Relaxed structures from a DFT study of the etch step (*N)2(*NH)Si(SH) + HF(g) + H2O(g) → (*N)2(*NH)SiF + H2O(g) + H2S(g) (HF replacing SH, with H2O as the proton's relay) on β-Si3N4(0001) with 6.0 NH2 and 6.0 NH per nm²

They can include metastable forms, forms that only their symmetry keeps from distorting, and reference structures, such as a clean host or a free molecule. Many lattices were held, and may come from another functional. Learned potentials proposed many of the starting structures, and made any amorphous part.

A slab (1 F, 47 H, 68 N, 1 O, 1 S and 45 Si atoms), relaxed in r2SCAN+rVV10 with the first 60 atoms held:
163
Lattice="13.1581 0 0 -6.5791 11.3953 0 0 0 25" pbc="T T F"
H 10.907 0.976 6
H 6.859 1.361 6
H 1.971 1.461 6
H 4.328 4.775 6
H 0.28 5.159 6
H 8.55 5.26 6
H -2.251 8.573 6
H 6.859 8.958 6
H 1.971 9.058 6
H 4.546 1.866 6.36
H -0.657 2.727 6.36
H 9.269 3.005 6.359
H -2.033 5.664 6.36
H 5.922 6.525 6.36
H 2.689 6.803 6.359
H 4.546 9.463 6.36
H -0.657 10.323 6.36
H -3.89 10.602 6.359
N 8.772 0 7.197
Si 10.487 0.212 7.197
Si 7.731 1.379 7.197
Si 1.52 2.207 7.197
N -0.203 2.392 7.197
N 4.609 2.426 7.197
N 8.752 2.779 7.197
N 2.193 3.798 7.197
Si 3.908 4.011 7.197
Si 1.152 5.177 7.197
Si 8.099 6.006 7.197
N -1.97 6.225 7.197
N 6.376 6.191 7.197
N 2.173 6.577 7.197
N -4.386 7.597 7.197
Si -2.672 7.809 7.197
Si 7.731 8.975 7.197
Si 1.52 9.804 7.197
N -0.203 9.989 7.197
N 4.609 10.023 7.197
N -4.406 10.375 7.197
N 4.386 0 8.649
N 10.985 1.02 8.649
N 1.97 1.372 8.649
N 6.783 1.406 8.649
Si 5.059 1.591 8.649
Si -1.152 2.42 8.649
Si 9.251 3.586 8.649
N -2.193 3.799 8.649
N 4.406 4.818 8.649
N 0.203 5.205 8.649
N 8.549 5.171 8.649
Si -1.52 5.389 8.649
Si 5.427 6.218 8.649
Si 2.672 7.384 8.649
N 4.386 7.597 8.649
N -2.173 8.617 8.649
N 1.97 8.969 8.649
N 6.782 9.003 8.649
Si 5.059 9.188 8.649
Si -1.152 10.017 8.649
Si -3.908 11.183 8.649
N 8.774 -0.001 10.132
Si 10.495 0.2 10.102
Si 7.74 1.387 10.1
Si 1.506 2.209 10.099
N -0.219 2.387 10.099
N 4.612 2.413 10.096
N 8.759 2.791 10.093
N 2.19 3.798 10.13
Si 3.911 4.003 10.101
Si 1.157 5.192 10.105
Si 8.084 6.007 10.101
N -1.964 6.21 10.092
N 6.36 6.191 10.092
N 2.18 6.591 10.094
N -4.386 7.597 10.131
Si -2.665 7.796 10.101
Si 7.737 8.986 10.101
Si 1.507 9.804 10.103
N -0.218 9.99 10.094
N 4.618 10.011 10.093
N -4.401 10.391 10.091
Si 5.078 1.584 11.549
N 10.99 1.002 11.559
N 1.955 1.371 11.565
N 6.796 1.41 11.554
Si -1.169 2.408 11.559
Si 9.243 3.603 11.554
N 10.963 3.798 11.645
N 4.405 4.807 11.55
N 0.214 5.222 11.558
N 8.527 5.173 11.554
Si -1.506 5.387 11.555
Si 5.415 6.21 11.552
Si 2.668 7.4 11.558
N 4.386 7.599 11.641
N -2.166 8.597 11.553
N 1.95 8.973 11.556
N 6.792 9.015 11.551
Si 5.074 9.185 11.554
Si -1.161 10 11.554
Si -3.907 11.186 11.553
N -2.19 11.394 11.649
N -0.164 2.44 12.949
N 4.567 2.468 12.918
N 8.752 2.724 12.934
N -2.032 6.248 12.932
N 6.419 6.224 12.933
N 2.177 6.527 12.939
N -0.157 10.012 12.937
N 4.56 10.05 12.933
N -4.389 10.296 12.914
Si 10.472 0.224 13.023
Si 7.726 1.361 13.014
Si 1.524 2.243 12.989
Si 3.904 4.042 13.023
Si 1.137 5.176 13.031
Si 8.112 6.007 13.019
Si -2.689 7.824 13.015
Si 7.718 8.958 13.016
Si 1.537 9.797 13.025
N 2.199 3.808 13.158
N 8.767 7.595 13.181
N 2.186 11.392 13.185
H 9.512 2.672 13.616
H -0.485 3.147 13.617
H -2.466 5.616 13.608
H 2.924 6.493 13.634
H 6.084 6.91 13.612
H 4.167 9.414 13.628
H -3.657 10.25 13.62
H -0.522 10.655 13.637
H 4.523 1.89 13.747
N 10.903 1.133 14.425
N 6.728 1.34 14.441
N 4.356 4.917 14.426
N 0.132 5.091 14.421
N 8.678 5.172 14.419
N -2.24 8.724 14.426
N 6.715 8.894 14.42
N 2.097 8.977 14.432
H 5.328 5.173 14.527
H -0.588 5.8 14.481
H 11.882 1.339 14.57
H 8.387 4.214 14.552
H 1.793 8.03 14.607
H -1.249 8.869 14.568
H 6.097 9.682 14.563
H 6.275 2.216 14.672
H 3.03 0.703 14.764
S 1.806 1.224 14.929
H 10.467 0.817 15.281
H 7.227 0.999 15.254
H 3.952 4.605 15.301
H 0.612 5.015 15.313
H 8.635 5.699 15.281
H -2.672 8.373 15.273
H 7.234 8.698 15.268
H 2.104 9.53 15.279
H 2.579 2.765 16.203
O 2.998 3.415 16.831
H 2.005 4.578 17.119
F 1.37 5.295 17.221
H 3.22 2.904 17.616

A slab (1 F, 47 H, 68 N, 1 O, 1 S and 45 Si atoms), relaxed in r2SCAN+rVV10 with the first 60 atoms held:
163
Lattice="13.1581 0 0 -6.5791 11.3953 0 0 0 25" pbc="T T F"
H 10.907 0.976 6
H 6.859 1.361 6
H 1.971 1.461 6
H 4.328 4.775 6
H 0.28 5.159 6
H 8.55 5.26 6
H -2.251 8.573 6
H 6.859 8.958 6
H 1.971 9.058 6
H 4.546 1.866 6.36
H -0.657 2.727 6.36
H 9.269 3.005 6.359
H -2.033 5.664 6.36
H 5.922 6.525 6.36
H 2.689 6.803 6.359
H 4.546 9.463 6.36
H -0.657 10.323 6.36
H -3.89 10.602 6.359
N 8.772 0 7.197
Si 10.487 0.212 7.197
Si 7.731 1.379 7.197
Si 1.52 2.207 7.197
N -0.203 2.392 7.197
N 4.609 2.426 7.197
N 8.752 2.779 7.197
N 2.193 3.798 7.197
Si 3.908 4.011 7.197
Si 1.152 5.177 7.197
Si 8.099 6.006 7.197
N -1.97 6.225 7.197
N 6.376 6.191 7.197
N 2.173 6.577 7.197
N -4.386 7.597 7.197
Si -2.672 7.809 7.197
Si 7.731 8.975 7.197
Si 1.52 9.804 7.197
N -0.203 9.989 7.197
N 4.609 10.023 7.197
N -4.406 10.375 7.197
N 4.386 0 8.649
N 10.985 1.02 8.649
N 1.97 1.372 8.649
N 6.783 1.406 8.649
Si 5.059 1.591 8.649
Si -1.152 2.42 8.649
Si 9.251 3.586 8.649
N -2.193 3.799 8.649
N 4.406 4.818 8.649
N 0.203 5.205 8.649
N 8.549 5.171 8.649
Si -1.52 5.389 8.649
Si 5.427 6.218 8.649
Si 2.672 7.384 8.649
N 4.386 7.597 8.649
N -2.173 8.617 8.649
N 1.97 8.969 8.649
N 6.782 9.003 8.649
Si 5.059 9.188 8.649
Si -1.152 10.017 8.649
Si -3.908 11.183 8.649
N 8.769 0 10.13
Si 10.489 0.197 10.099
Si 7.737 1.391 10.101
Si 1.513 2.219 10.084
N -0.216 2.391 10.098
N 4.617 2.415 10.095
N 8.76 2.794 10.097
N 2.194 3.806 10.116
Si 3.915 4.002 10.102
Si 1.158 5.194 10.101
Si 8.085 6.008 10.101
N -1.961 6.21 10.095
N 6.36 6.187 10.095
N 2.178 6.596 10.097
N -4.385 7.596 10.126
Si -2.665 7.797 10.103
Si 7.737 8.983 10.102
Si 1.504 9.804 10.102
N -0.221 9.991 10.096
N 4.618 10.01 10.094
N -4.401 10.389 10.097
N 1.979 1.393 11.529
Si -1.172 2.401 11.548
N 10.975 1.004 11.554
N 6.792 1.421 11.557
Si 5.069 1.586 11.555
Si 9.247 3.609 11.555
N 4.411 4.799 11.557
N 0.217 5.212 11.556
N 8.536 5.18 11.555
Si -1.502 5.39 11.56
Si 5.418 6.204 11.56
Si 2.668 7.405 11.559
N 4.386 7.595 11.648
N -2.174 8.604 11.554
N 1.956 8.98 11.557
N 6.795 9.004 11.553
Si 5.079 9.18 11.554
Si -1.168 10.005 11.556
Si -3.917 11.196 11.558
N 4.383 0 11.653
N -2.189 3.797 11.657
Si 1.537 2.239 12.947
N -0.151 2.365 12.929
N 4.552 2.454 12.935
N 8.753 2.729 12.936
N 6.425 6.213 12.94
N -2.016 6.262 12.932
N 2.163 6.541 12.944
N -0.153 10.013 12.931
N 4.568 10.05 12.933
N -4.456 10.36 12.937
Si 10.474 0.219 13.016
Si 7.725 1.366 13.012
Si 3.898 4.035 13.029
Si 1.149 5.176 13.024
Si 8.122 6.02 13.018
Si -2.682 7.837 13.026
Si 7.717 8.973 13.026
Si 1.539 9.805 13.025
N 2.185 3.801 13.131
N 8.768 0.006 13.187
N -4.386 7.611 13.178
H 9.496 2.719 13.633
H -2.413 5.639 13.637
H 2.914 6.491 13.636
H 6.082 6.888 13.626
H 4.168 9.417 13.627
H -0.53 10.628 13.648
H 4.287 1.83 13.692
H -0.635 2.727 13.74
H -3.873 10.525 13.753
F 1.981 1.444 14.276
N 10.943 1.093 14.445
N 6.734 1.353 14.443
N 4.306 4.914 14.439
N 8.689 5.185 14.424
N -2.216 8.705 14.439
N 6.719 8.874 14.432
N 2.101 8.987 14.434
N 0.304 5.26 14.534
H 6.181 2.192 14.584
H 8.336 4.249 14.571
H 5.274 5.152 14.601
H -0.308 6.068 14.6
H 1.815 8.031 14.59
H -1.23 8.833 14.621
H 6.076 9.637 14.592
H 11.922 1.026 14.696
H -0.247 4.458 14.817
H 10.379 0.839 15.247
H 7.271 1.154 15.28
H 3.819 4.62 15.284
H 8.634 5.731 15.275
H -2.715 8.457 15.282
H 7.229 8.653 15.278
H 2.068 9.528 15.288
H 5.051 0.305 15.471
H 2.188 2.943 15.82
H 1.669 4.374 15.891
O 2.22 3.733 16.375
S -2.461 11.357 16.386
H 4.154 1.174 16.963

A slab (1 F, 47 H, 68 N, 1 O, 1 S and 45 Si atoms), relaxed in r2SCAN+rVV10 with the first 60 atoms held:
163
Lattice="13.1581 0 0 -6.5791 11.3953 0 0 0 25" pbc="T T F"
H 10.907 0.976 6
H 6.859 1.361 6
H 1.971 1.461 6
H 4.328 4.775 6
H 0.28 5.159 6
H 8.55 5.26 6
H -2.251 8.573 6
H 6.859 8.958 6
H 1.971 9.058 6
H 4.546 1.866 6.36
H -0.657 2.727 6.36
H 9.269 3.005 6.359
H -2.033 5.664 6.36
H 5.922 6.525 6.36
H 2.689 6.803 6.359
H 4.546 9.463 6.36
H -0.657 10.323 6.36
H -3.89 10.602 6.359
N 8.772 0 7.197
Si 10.487 0.212 7.197
Si 7.731 1.379 7.197
Si 1.52 2.207 7.197
N -0.203 2.392 7.197
N 4.609 2.426 7.197
N 8.752 2.779 7.197
N 2.193 3.798 7.197
Si 3.908 4.011 7.197
Si 1.152 5.177 7.197
Si 8.099 6.006 7.197
N -1.97 6.225 7.197
N 6.376 6.191 7.197
N 2.173 6.577 7.197
N -4.386 7.597 7.197
Si -2.672 7.809 7.197
Si 7.731 8.975 7.197
Si 1.52 9.804 7.197
N -0.203 9.989 7.197
N 4.609 10.023 7.197
N -4.406 10.375 7.197
N 4.386 0 8.649
N 10.985 1.02 8.649
N 1.97 1.372 8.649
N 6.783 1.406 8.649
Si 5.059 1.591 8.649
Si -1.152 2.42 8.649
Si 9.251 3.586 8.649
N -2.193 3.799 8.649
N 4.406 4.818 8.649
N 0.203 5.205 8.649
N 8.549 5.171 8.649
Si -1.52 5.389 8.649
Si 5.427 6.218 8.649
Si 2.672 7.384 8.649
N 4.386 7.597 8.649
N -2.173 8.617 8.649
N 1.97 8.969 8.649
N 6.782 9.003 8.649
Si 5.059 9.188 8.649
Si -1.152 10.017 8.649
Si -3.908 11.183 8.649
Si 10.493 0.198 10.1
Si 7.74 1.388 10.101
Si 1.508 2.211 10.097
N -0.217 2.39 10.096
N 4.615 2.413 10.094
N 8.761 2.791 10.094
N 2.191 3.801 10.129
Si 3.914 4.001 10.103
Si 1.158 5.191 10.101
Si 8.085 6.007 10.101
N -1.962 6.211 10.093
N 6.361 6.188 10.094
N 2.178 6.592 10.095
N -4.385 7.597 10.128
Si -2.665 7.799 10.103
Si 7.738 8.986 10.102
Si 1.505 9.804 10.102
N -0.219 9.988 10.095
N 4.619 10.01 10.093
N -4.4 10.391 10.095
N 2.194 11.394 10.129
N 4.387 0.001 11.648
N 10.988 1 11.555
N 1.96 1.379 11.555
N 6.798 1.414 11.553
Si 5.08 1.587 11.552
Si -1.169 2.403 11.55
Si 9.242 3.602 11.556
N 4.409 4.803 11.555
N 0.21 5.219 11.559
N 8.533 5.177 11.555
Si -1.513 5.386 11.555
Si 5.417 6.206 11.557
Si 2.673 7.404 11.553
N 4.389 7.598 11.642
N -2.167 8.598 11.556
N 1.952 8.973 11.556
N 6.795 9.013 11.553
Si 5.078 9.184 11.555
Si -1.162 10.004 11.558
Si -3.909 11.193 11.557
N 10.965 3.795 11.651
N -0.151 2.416 12.932
N 4.581 2.468 12.929
N 8.75 2.726 12.936
N -2.027 6.245 12.94
N 6.419 6.208 12.94
N 2.19 6.524 12.934
N -0.155 10.015 12.937
N 4.565 10.051 12.933
N -4.423 10.333 12.935
Si 10.475 0.224 13.02
Si 7.722 1.364 13.02
Si 1.542 2.229 12.996
Si 3.91 4.036 13.029
Si 1.153 5.171 13.007
Si 8.113 6.01 13.019
Si -2.686 7.828 13.023
Si 7.716 8.963 13.022
Si 1.539 9.805 13.022
N 8.771 0.001 13.18
N 2.197 3.805 13.158
N 8.768 7.6 13.175
H 9.503 2.69 13.624
H -0.54 3.026 13.646
H -2.491 5.617 13.602
H 2.956 6.464 13.607
H 6.075 6.878 13.63
H 4.164 9.418 13.626
H -0.507 10.678 13.628
H 4.317 1.837 13.681
H -3.705 10.33 13.658
N 10.923 1.127 14.423
N 6.73 1.3 14.434
N 4.303 4.915 14.447
N 8.69 5.18 14.42
H -0.559 5.893 14.395
N -2.241 8.722 14.425
N 6.715 8.878 14.426
N 2.108 8.978 14.423
N 0.184 5.199 14.465
H 11.912 1.239 14.601
H 6.137 2.094 14.634
H 8.373 4.232 14.567
H 1.82 8.02 14.564
H -1.264 8.926 14.579
H 6.076 9.648 14.575
H 5.264 5.139 14.654
S 2.099 1.192 14.841
H 0.802 5.459 15.234
H 10.44 0.857 15.271
H 7.217 0.999 15.268
H 3.755 4.713 15.277
H 8.649 5.718 15.276
H -2.706 8.45 15.281
H 7.226 8.673 15.276
H 2.081 9.507 15.284
H 2.503 2.345 15.412
H -0.168 3.796 15.635
H 0.321 2.374 16.042
O 0.025 3.22 16.421
H 1.339 3.882 16.716
F 2.198 4.367 16.731

A slab (1 F, 47 H, 68 N, 1 O, 1 S and 45 Si atoms), relaxed in r2SCAN+rVV10 with the first 60 atoms held:
163
Lattice="13.1581 0 0 -6.5791 11.3953 0 0 0 25" pbc="T T F"
H 10.907 0.976 6
H 6.859 1.361 6
H 1.971 1.461 6
H 4.328 4.775 6
H 0.28 5.159 6
H 8.55 5.26 6
H -2.251 8.573 6
H 6.859 8.958 6
H 1.971 9.058 6
H 4.546 1.866 6.36
H -0.657 2.727 6.36
H 9.269 3.005 6.359
H -2.033 5.664 6.36
H 5.922 6.525 6.36
H 2.689 6.803 6.359
H 4.546 9.463 6.36
H -0.657 10.323 6.36
H -3.89 10.602 6.359
N 8.772 0 7.197
Si 10.487 0.212 7.197
Si 7.731 1.379 7.197
Si 1.52 2.207 7.197
N -0.203 2.392 7.197
N 4.609 2.426 7.197
N 8.752 2.779 7.197
N 2.193 3.798 7.197
Si 3.908 4.011 7.197
Si 1.152 5.177 7.197
Si 8.099 6.006 7.197
N -1.97 6.225 7.197
N 6.376 6.191 7.197
N 2.173 6.577 7.197
N -4.386 7.597 7.197
Si -2.672 7.809 7.197
Si 7.731 8.975 7.197
Si 1.52 9.804 7.197
N -0.203 9.989 7.197
N 4.609 10.023 7.197
N -4.406 10.375 7.197
N 4.386 0 8.649
N 10.985 1.02 8.649
N 1.97 1.372 8.649
N 6.783 1.406 8.649
Si 5.059 1.591 8.649
Si -1.152 2.42 8.649
Si 9.251 3.586 8.649
N -2.193 3.799 8.649
N 4.406 4.818 8.649
N 0.203 5.205 8.649
N 8.549 5.171 8.649
Si -1.52 5.389 8.649
Si 5.427 6.218 8.649
Si 2.672 7.384 8.649
N 4.386 7.597 8.649
N -2.173 8.617 8.649
N 1.97 8.969 8.649
N 6.782 9.003 8.649
Si 5.059 9.188 8.649
Si -1.152 10.017 8.649
Si -3.908 11.183 8.649
N 8.772 0 10.119
Si 10.491 0.204 10.1
Si 7.74 1.389 10.101
Si 1.502 2.206 10.115
N -0.219 2.39 10.094
N 4.614 2.409 10.097
N 8.757 2.794 10.093
N 2.194 3.791 10.124
Si 3.913 3.998 10.102
Si 1.162 5.186 10.101
Si 8.083 6.003 10.101
N -1.963 6.215 10.095
N 6.36 6.197 10.095
N 2.184 6.588 10.093
N 8.769 7.597 10.13
Si -2.667 7.797 10.097
Si 7.734 8.98 10.096
Si 1.511 9.804 10.103
N -0.217 9.983 10.091
N 4.62 10.013 10.092
N -4.39 10.38 10.101
N 10.988 1.008 11.545
N 0.214 5.22 11.546
Si -3.88 11.229 11.514
N 4.4 -0.001 11.646
N 1.93 1.358 11.588
N 6.8 1.416 11.553
Si 5.088 1.597 11.561
Si -1.167 2.412 11.554
Si 9.243 3.599 11.557
N 10.959 3.802 11.638
N 4.415 4.8 11.552
N 8.532 5.177 11.553
Si -1.498 5.38 11.552
Si 5.41 6.207 11.556
Si 2.659 7.402 11.56
N -2.189 8.614 11.554
N 1.955 8.977 11.552
N 6.791 9.028 11.554
Si 5.058 9.191 11.558
Si -1.144 10 11.555
N 4.384 7.6 11.651
N -0.172 2.434 12.932
N 4.571 2.458 12.937
N 8.743 2.735 12.941
N -1.992 6.25 12.942
N 6.428 6.228 12.93
N 2.155 6.529 12.935
N -0.149 10.002 12.939
N 4.574 10.067 12.94
Si 10.478 0.247 13.02
Si 7.727 1.361 13.021
Si 3.89 4.026 13.016
Si 1.14 5.157 13.015
Si 8.118 5.996 13.018
Si -2.664 7.803 13.009
Si 7.68 8.89 13.015
Si 1.553 9.804 13.033
N -4.369 10.32 12.988
Si 1.514 2.214 13.086
N 2.192 3.803 13.117
N 8.776 0.003 13.15
N -4.375 7.595 13.157
H -3.502 10.042 13.502
H 9.509 2.667 13.616
H -0.541 3.069 13.638
H -2.377 5.618 13.644
H 2.893 6.505 13.639
H 4.159 9.436 13.628
H -0.475 10.698 13.613
H 4.228 1.837 13.67
H 6.047 6.824 13.663
H -4.717 11.068 13.671
N 10.878 1.177 14.409
N 6.733 1.259 14.425
N 4.317 4.916 14.432
N 0.165 5.057 14.43
N 8.684 5.191 14.43
N -2.287 8.78 14.38
N 6.732 8.928 14.43
N 2.107 9.009 14.436
H -1.322 9.043 14.535
H 6.053 9.672 14.523
H 11.856 1.352 14.598
H 6.085 2.005 14.632
H 8.405 4.229 14.568
H 5.301 5.059 14.616
H -0.444 5.823 14.676
H 1.854 8.06 14.656
S 2.039 1.265 14.877
H 10.415 0.845 15.249
H 0.617 4.652 15.239
H -2.76 8.55 15.243
H 2.472 9.535 15.22
H 7.21 0.939 15.258
H 3.844 4.577 15.263
H 8.624 5.725 15.287
H 7.244 8.82 15.297
H 0.595 0.39 15.803
F 6.525 11.293 16.37
H 4.802 10.767 16.501
O 3.871 10.509 16.618
H 3.799 10.284 17.55

A slab (1 F, 47 H, 68 N, 1 O, 1 S and 45 Si atoms), relaxed in r2SCAN+rVV10 with the first 60 atoms held:
163
Lattice="13.1581 0 0 -6.5791 11.3953 0 0 0 25" pbc="T T F"
H 10.907 0.976 6
H 6.859 1.361 6
H 1.971 1.461 6
H 4.328 4.775 6
H 0.28 5.159 6
H 8.55 5.26 6
H -2.251 8.573 6
H 6.859 8.958 6
H 1.971 9.058 6
H 4.546 1.866 6.36
H -0.657 2.727 6.36
H 9.269 3.005 6.359
H -2.033 5.664 6.36
H 5.922 6.525 6.36
H 2.689 6.803 6.359
H 4.546 9.463 6.36
H -0.657 10.323 6.36
H -3.89 10.602 6.359
N 8.772 0 7.197
Si 10.487 0.212 7.197
Si 7.731 1.379 7.197
Si 1.52 2.207 7.197
N -0.203 2.392 7.197
N 4.609 2.426 7.197
N 8.752 2.779 7.197
N 2.193 3.798 7.197
Si 3.908 4.011 7.197
Si 1.152 5.177 7.197
Si 8.099 6.006 7.197
N -1.97 6.225 7.197
N 6.376 6.191 7.197
N 2.173 6.577 7.197
N -4.386 7.597 7.197
Si -2.672 7.809 7.197
Si 7.731 8.975 7.197
Si 1.52 9.804 7.197
N -0.203 9.989 7.197
N 4.609 10.023 7.197
N -4.406 10.375 7.197
N 4.386 0 8.649
N 10.985 1.02 8.649
N 1.97 1.372 8.649
N 6.783 1.406 8.649
Si 5.059 1.591 8.649
Si -1.152 2.42 8.649
Si 9.251 3.586 8.649
N -2.193 3.799 8.649
N 4.406 4.818 8.649
N 0.203 5.205 8.649
N 8.549 5.171 8.649
Si -1.52 5.389 8.649
Si 5.427 6.218 8.649
Si 2.672 7.384 8.649
N 4.386 7.597 8.649
N -2.173 8.617 8.649
N 1.97 8.969 8.649
N 6.782 9.003 8.649
Si 5.059 9.188 8.649
Si -1.152 10.017 8.649
Si -3.908 11.183 8.649
Si 10.491 0.198 10.103
Si 7.74 1.388 10.099
Si 1.508 2.211 10.098
N -0.219 2.388 10.104
N 4.616 2.415 10.094
N 8.76 2.792 10.094
N 2.193 3.799 10.124
Si 3.913 4.001 10.1
Si 1.159 5.189 10.099
Si 8.085 6.007 10.102
N -1.961 6.21 10.094
N 6.36 6.189 10.095
N 2.18 6.591 10.095
N -4.386 7.597 10.129
Si -2.665 7.796 10.102
Si 7.738 8.986 10.102
Si 1.504 9.804 10.101
N -0.22 9.988 10.094
N 4.619 10.01 10.094
N -4.402 10.393 10.093
N 2.192 11.393 10.124
Si 5.079 1.588 11.55
N 4.387 0.002 11.647
N 10.977 0.999 11.56
N 1.963 1.383 11.557
N 6.795 1.415 11.55
Si -1.176 2.399 11.558
Si 9.242 3.603 11.556
N 4.404 4.805 11.553
N 0.216 5.208 11.551
N 8.53 5.175 11.555
Si -1.505 5.384 11.556
Si 5.416 6.206 11.557
Si 2.669 7.404 11.554
N 4.386 7.597 11.646
N -2.171 8.601 11.554
N 1.95 8.973 11.555
N 6.794 9.01 11.553
Si 5.077 9.184 11.555
Si -1.165 10.004 11.556
Si -3.91 11.195 11.554
N 10.964 3.795 11.654
N -0.163 2.38 12.946
N 4.58 2.468 12.927
N 8.743 2.728 12.935
N 6.419 6.207 12.94
N -2.023 6.253 12.929
N 2.173 6.533 12.938
N -0.16 10.01 12.938
N 4.571 10.05 12.937
N -4.409 10.317 12.924
Si 10.471 0.219 13.03
Si 7.721 1.362 13.014
Si 1.527 2.225 13
Si 3.901 4.032 13.02
Si 1.15 5.175 13.012
Si 8.116 6.004 13.023
Si -2.686 7.825 13.019
Si 7.721 8.957 13.019
Si 1.535 9.803 13.021
N 2.19 3.799 13.155
N 8.768 7.595 13.181
N 2.185 11.393 13.169
H 9.496 2.699 13.624
H -2.426 5.63 13.629
H 2.929 6.488 13.623
H 6.076 6.879 13.628
H 4.164 9.417 13.626
H -3.679 10.307 13.636
H -0.508 10.68 13.625
H 4.331 1.837 13.683
H -0.631 2.708 13.784
N 6.73 1.299 14.431
N 4.311 4.92 14.435
N 8.685 5.176 14.425
N -2.243 8.72 14.426
N 6.727 8.898 14.428
N 2.106 8.986 14.428
N 10.869 1.09 14.454
N 0.263 5.315 14.498
H -0.235 6.202 14.529
H 6.147 2.097 14.639
H 8.375 4.228 14.583
H 5.281 5.136 14.613
H 1.818 8.033 14.6
H -1.266 8.938 14.566
H 6.048 9.633 14.571
H -0.441 4.606 14.691
H 1.433 0.214 14.818
H 11.803 1.242 14.802
S 2.122 1.364 14.897
H 10.227 1 15.229
H 7.21 0.98 15.262
H 3.81 4.681 15.281
H 8.681 5.716 15.28
H -2.684 8.416 15.284
H 7.207 8.658 15.285
H 2.108 9.535 15.277
H 1.137 4.63 15.936
F -0.984 3.096 16.155
H 1.726 3.232 16.287
H -0.118 3.42 16.504
O 1.262 3.988 16.688

A slab (1 F, 47 H, 68 N, 1 O, 1 S and 45 Si atoms), relaxed in r2SCAN+rVV10 with the first 60 atoms held:
163
Lattice="13.1581 0 0 -6.5791 11.3953 0 0 0 25" pbc="T T F"
H 10.907 0.976 6
H 6.859 1.361 6
H 1.971 1.461 6
H 4.328 4.775 6
H 0.28 5.159 6
H 8.55 5.26 6
H -2.251 8.573 6
H 6.859 8.958 6
H 1.971 9.058 6
H 4.546 1.866 6.36
H -0.657 2.727 6.36
H 9.269 3.005 6.359
H -2.033 5.664 6.36
H 5.922 6.525 6.36
H 2.689 6.803 6.359
H 4.546 9.463 6.36
H -0.657 10.323 6.36
H -3.89 10.602 6.359
N 8.772 0 7.197
Si 10.487 0.212 7.197
Si 7.731 1.379 7.197
Si 1.52 2.207 7.197
N -0.203 2.392 7.197
N 4.609 2.426 7.197
N 8.752 2.779 7.197
N 2.193 3.798 7.197
Si 3.908 4.011 7.197
Si 1.152 5.177 7.197
Si 8.099 6.006 7.197
N -1.97 6.225 7.197
N 6.376 6.191 7.197
N 2.173 6.577 7.197
N -4.386 7.597 7.197
Si -2.672 7.809 7.197
Si 7.731 8.975 7.197
Si 1.52 9.804 7.197
N -0.203 9.989 7.197
N 4.609 10.023 7.197
N -4.406 10.375 7.197
N 4.386 0 8.649
N 10.985 1.02 8.649
N 1.97 1.372 8.649
N 6.783 1.406 8.649
Si 5.059 1.591 8.649
Si -1.152 2.42 8.649
Si 9.251 3.586 8.649
N -2.193 3.799 8.649
N 4.406 4.818 8.649
N 0.203 5.205 8.649
N 8.549 5.171 8.649
Si -1.52 5.389 8.649
Si 5.427 6.218 8.649
Si 2.672 7.384 8.649
N 4.386 7.597 8.649
N -2.173 8.617 8.649
N 1.97 8.969 8.649
N 6.782 9.003 8.649
Si 5.059 9.188 8.649
Si -1.152 10.017 8.649
Si -3.908 11.183 8.649
Si 10.493 0.198 10.101
Si 7.739 1.388 10.101
Si 1.507 2.209 10.1
N -0.218 2.389 10.096
N 4.614 2.413 10.095
N 8.759 2.791 10.093
N 2.191 3.799 10.132
Si 3.914 4.001 10.104
Si 1.158 5.191 10.102
Si 8.085 6.007 10.102
N -1.964 6.211 10.092
N 6.361 6.189 10.094
N 2.18 6.591 10.094
N -4.385 7.598 10.131
Si -2.664 7.798 10.102
Si 7.738 8.987 10.101
Si 1.506 9.804 10.102
N -0.219 9.989 10.095
N 4.62 10.011 10.094
N -4.4 10.392 10.093
N 2.194 11.394 10.13
Si -1.173 2.405 11.549
N 4.388 0.002 11.649
N 10.989 0.999 11.556
N 1.951 1.375 11.565
N 6.797 1.415 11.555
Si 5.079 1.589 11.554
Si 9.241 3.601 11.553
N 10.962 3.795 11.644
N 4.408 4.802 11.556
N 0.211 5.221 11.558
N 8.531 5.174 11.554
Si -1.511 5.383 11.552
Si 5.416 6.204 11.557
Si 2.675 7.405 11.552
N 4.391 7.599 11.642
N -2.163 8.596 11.557
N 1.953 8.974 11.555
N 6.796 9.016 11.555
Si 5.078 9.185 11.556
Si -1.161 10.004 11.557
Si -3.908 11.193 11.555
N -0.161 2.427 12.933
N 4.576 2.467 12.93
N 8.751 2.726 12.935
N -2.031 6.237 12.936
N 6.419 6.208 12.938
N 2.193 6.527 12.932
N -0.155 10.017 12.938
N 4.565 10.05 12.938
N -4.392 10.3 12.923
Si 10.476 0.226 13.024
Si 7.724 1.364 13.02
Si 1.529 2.242 12.999
Si 3.908 4.038 13.034
Si 1.15 5.18 13.012
Si 8.111 6 13.021
Si -2.684 7.819 13.019
Si 7.724 8.948 13.017
Si 1.54 9.804 13.022
N 8.771 0.001 13.183
N 2.195 3.811 13.161
N 8.772 7.588 13.182
H 9.507 2.688 13.62
H -0.541 3.043 13.648
H -2.49 5.607 13.599
H 2.958 6.468 13.608
H 6.068 6.865 13.636
H 4.143 9.416 13.619
H -3.638 10.256 13.61
H -0.501 10.689 13.623
H 4.322 1.841 13.69
N 10.919 1.133 14.426
N 6.731 1.302 14.433
N 4.303 4.917 14.448
N 8.683 5.17 14.423
H -0.565 5.907 14.384
N -2.236 8.716 14.422
N 6.729 8.895 14.424
N 2.108 8.977 14.423
N 0.182 5.218 14.461
H 1.53 0.129 14.616
H 11.901 1.283 14.611
H 6.135 2.094 14.632
H 8.364 4.222 14.569
H 1.825 8.018 14.566
H -1.256 8.927 14.552
H 6.042 9.624 14.555
H 5.264 5.134 14.664
S 2.064 1.332 14.898
H 0.799 5.49 15.229
H 10.432 0.873 15.273
H 7.218 1.003 15.268
H 3.737 4.752 15.274
H 8.636 5.71 15.278
H -2.666 8.404 15.282
H 7.207 8.667 15.286
H 2.076 9.507 15.283
H -0.086 3.839 15.774
H 0.637 2.54 16.179
O 0.217 3.334 16.565
H 1.436 4.196 16.797
F 2.184 4.837 16.762
